Relaxed structures: Fm-3m Ag(100) on I-42d ZnSnSb2(100)

10 cells of Ag(100) on 1 of ZnSnSb2(100), with [01-3] along [010]; the film is strained by −2.3% and −2.6% in the plane and +3.3% along its normal. The learned potential PET-MAD placed the film on the substrate, for up to three pairs of terminations. DFT then relaxed up to 6 Å on each side of the interface, with the rest of the substrate held and the rest of the film rigid, and the same atoms of each slab alone.

The interface (Ag60Sb28Sn14Zn14), relaxed in r2SCAN+rVV10:
116
Lattice="6.2872 0 0 0 12.6159 0 0 0 48" pbc="T T F"
Sb 1.197 2.341 7.293
Sb 5.503 4.49 7.335
Sn 3.279 3.416 8.968
Sn 0.525 6.521 9.038
Zn 0.417 0.639 9.125
Zn 2.335 8.564 9.419
Sb 1.504 11.023 10.208
Sb 4.748 1.572 10.543
Sb 4.619 7.722 10.461
Sb 1.657 4.729 10.879
Sn 6.218 9.465 12.036
Zn 6.251 3.111 12.081
Sn 3.087 12.535 12.078
Zn 3.195 6.328 12.166
Sb 4.715 4.731 13.497
Sb 1.404 1.577 13.665
Sb 1.74 7.885 13.665
Sb 4.715 11.039 13.833
Zn 0 0 15.237
Sn 3.144 3.154 15.237
Sn 0 6.308 15.237
Zn 3.144 9.462 15.237
Sb 1.572 11.039 16.64
Sb 4.884 1.577 16.809
Sb 4.547 7.885 16.809
Sb 1.572 4.731 16.977
Sn 3.144 0 18.381
Zn 0 3.154 18.381
Zn 3.144 6.308 18.381
Sn 0 9.462 18.381
Sb 4.715 4.731 19.784
Sb 1.404 1.577 19.952
Sb 1.74 7.885 19.952
Sb 4.715 11.039 20.12
Zn 0 0 21.524
Sn 3.144 3.154 21.524
Sn 0 6.308 21.524
Zn 3.144 9.462 21.524
Sb 1.572 11.039 22.928
Sb 4.884 1.577 23.096
Sb 4.547 7.885 23.096
Sb 1.572 4.731 23.264
Zn 3.165 6.339 24.623
Sn 6.278 9.477 24.648
Zn 0.03 3.06 24.66
Sn 3.168 12.609 24.722
Sb 4.623 4.64 25.926
Sb 1.721 7.867 26.27
Sb 1.299 1.457 26.36
Sb 4.759 10.952 26.543
Sn 2.601 3.646 27.745
Sb 0.132 5.916 27.768
Sn 4.458 8.329 27.963
Zn 0.365 12.083 28.115
Sb 5.059 1.917 28.271
Zn 1.469 9.551 28.371
Ag 5.775 10.086 30.092
Ag 1.989 11.415 30.144
Ag 0.749 1.277 30.238
Ag 5.816 3.837 30.212
Ag 2.044 5.098 30.182
Ag 4.517 6.355 30.21
Ag 0.761 7.597 30.231
Ag 4.51 12.581 30.19
Ag 3.227 2.557 30.306
Ag 3.233 8.9 30.328
Ag 2.621 0.651 32.31
Ag 5.146 1.929 32.349
Ag 1.379 3.196 32.342
Ag 3.906 4.474 32.334
Ag 0.126 5.706 32.317
Ag 2.632 6.965 32.329
Ag 5.164 8.245 32.341
Ag 3.901 10.777 32.307
Ag 0.112 11.998 32.322
Ag 1.366 9.504 32.355
Ag 4.518 0.038 34.438
Ag 0.748 1.293 34.433
Ag 3.263 2.563 34.436
Ag 5.783 3.826 34.447
Ag 4.523 6.354 34.445
Ag 0.753 7.6 34.445
Ag 3.265 8.874 34.427
Ag 2.011 11.392 34.44
Ag 2.009 5.085 34.451
Ag 5.774 10.134 34.451
Ag 2.636 0.67 36.544
Ag 5.151 1.931 36.544
Ag 1.379 3.193 36.544
Ag 3.893 4.454 36.544
Ag 0.121 5.716 36.544
Ag 2.636 6.978 36.544
Ag 5.151 8.239 36.544
Ag 1.379 9.501 36.544
Ag 3.893 10.762 36.544
Ag 0.121 12.024 36.544
Ag 4.517 0.043 38.658
Ag 0.745 1.304 38.658
Ag 3.26 2.566 38.658
Ag 5.774 3.828 38.658
Ag 2.002 5.089 38.658
Ag 4.517 6.351 38.658
Ag 0.745 7.612 38.658
Ag 3.26 8.874 38.658
Ag 5.774 10.136 38.658
Ag 2.002 11.397 38.658
Ag 2.631 0.672 40.738
Ag 5.146 1.934 40.738
Ag 1.373 3.195 40.738
Ag 3.888 4.457 40.738
Ag 0.116 5.718 40.738
Ag 2.631 6.98 40.738
Ag 5.146 8.242 40.738
Ag 1.373 9.503 40.738
Ag 3.888 10.765 40.738
Ag 0.116 12.026 40.738

The strained slab of Fm-3m Ag(100) alone (Ag60), relaxed in r2SCAN+rVV10:
60
Lattice="6.2872 0 0 0 12.6159 0 0 0 24" pbc="T T F"
Ag 4.521 0.048 6.751
Ag 0.749 1.309 6.751
Ag 3.264 2.571 6.751
Ag 5.779 3.833 6.751
Ag 2.006 5.094 6.751
Ag 4.521 6.356 6.751
Ag 0.749 7.617 6.751
Ag 3.264 8.879 6.751
Ag 5.779 10.141 6.751
Ag 2.006 11.402 6.751
Ag 2.636 0.678 8.832
Ag 5.151 1.94 8.832
Ag 1.379 3.202 8.832
Ag 3.894 4.463 8.832
Ag 0.121 5.725 8.832
Ag 2.636 6.986 8.832
Ag 5.151 8.248 8.832
Ag 1.379 9.51 8.832
Ag 3.894 10.771 8.832
Ag 0.121 12.033 8.832
Ag 4.525 0.048 10.946
Ag 0.753 1.31 10.946
Ag 3.268 2.571 10.946
Ag 5.782 3.833 10.946
Ag 2.01 5.095 10.946
Ag 4.525 6.356 10.946
Ag 0.753 7.618 10.946
Ag 3.268 8.879 10.946
Ag 5.782 10.141 10.946
Ag 2.01 11.403 10.946
Ag 2.641 0.68 13.054
Ag 5.156 1.941 13.054
Ag 1.384 3.203 13.054
Ag 3.898 4.464 13.054
Ag 0.126 5.726 13.054
Ag 2.641 6.987 13.054
Ag 5.156 8.249 13.054
Ag 1.384 9.511 13.054
Ag 3.898 10.772 13.054
Ag 0.126 12.034 13.054
Ag 4.522 0.052 15.168
Ag 0.75 1.314 15.168
Ag 3.265 2.576 15.168
Ag 5.779 3.837 15.168
Ag 2.007 5.099 15.168
Ag 4.522 6.361 15.168
Ag 0.75 7.622 15.168
Ag 3.265 8.884 15.168
Ag 5.779 10.145 15.168
Ag 2.007 11.407 15.168
Ag 2.636 0.682 17.249
Ag 5.151 1.944 17.249
Ag 1.378 3.205 17.249
Ag 3.893 4.467 17.249
Ag 0.121 5.728 17.249
Ag 2.636 6.99 17.249
Ag 5.151 8.252 17.249
Ag 1.378 9.513 17.249
Ag 3.893 10.775 17.249
Ag 0.121 12.036 17.249
